Relaxed structures from a DFT study of a free-standing (001) film of 8 cation layers cut from tetragonal (P42/nmc) Hf0.5Zr0.5O2; indexed on a 3.6 × 3.6 × 5.2 Å cell, Hf and Zr in alternate planes, bare

They can include metastable forms, forms that only their symmetry keeps from distorting, and reference structures, such as a clean host or a free molecule. Many lattices were held, and may come from another functional. Learned potentials proposed many of the starting structures, and made any amorphous part.

A film (8 Hf, 32 O and 8 Zr atoms), relaxed in r2SCAN+rVV10:
48
Lattice="5.0628 0 0 0 5.0632 0 0 0 34.2" pbc="T T F"
O 1.227 1.341 7.009
O 3.799 3.828 7.009
Zr 2.513 0.054 7.894
Hf 5.044 2.585 8.002
O 3.753 1.298 8.884
O 1.272 3.872 8.881
O 1.188 1.362 9.616
O 3.837 3.808 9.616
Hf 5.041 0.056 10.593
Zr 2.511 2.587 10.577
O 3.767 1.306 11.585
O 1.252 3.868 11.581
O 1.225 1.323 12.191
O 3.788 3.845 12.191
Zr 2.493 0.039 13.194
Hf 5.024 2.569 13.203
O 3.765 1.315 14.218
O 1.221 3.83 14.216
O 1.219 1.298 14.778
O 3.762 3.846 14.779
Hf 5.017 0.045 15.801
Zr 2.486 2.576 15.799
O 3.757 1.301 16.825
O 1.212 3.847 16.824
O 1.21 1.314 17.374
O 3.756 3.832 17.375
Zr 2.476 0.035 18.399
Hf 5.007 2.566 18.398
O 3.75 1.308 19.421
O 1.206 3.823 19.419
O 1.204 1.291 19.981
O 3.749 3.838 19.983
Hf 5.005 0.038 20.995
Zr 2.473 2.569 21.005
O 3.746 1.289 22.008
O 1.183 3.83 22.007
O 1.203 1.306 22.614
O 3.717 3.808 22.617
Zr 2.454 0.019 23.622
Hf 4.987 2.55 23.605
O 3.772 1.252 24.584
O 1.12 3.869 24.581
O 1.206 1.316 25.315
O 3.684 3.806 25.318
Hf 4.98 0.026 26.197
Zr 2.449 2.556 26.306
O 3.735 1.269 27.191
O 1.161 3.845 27.189
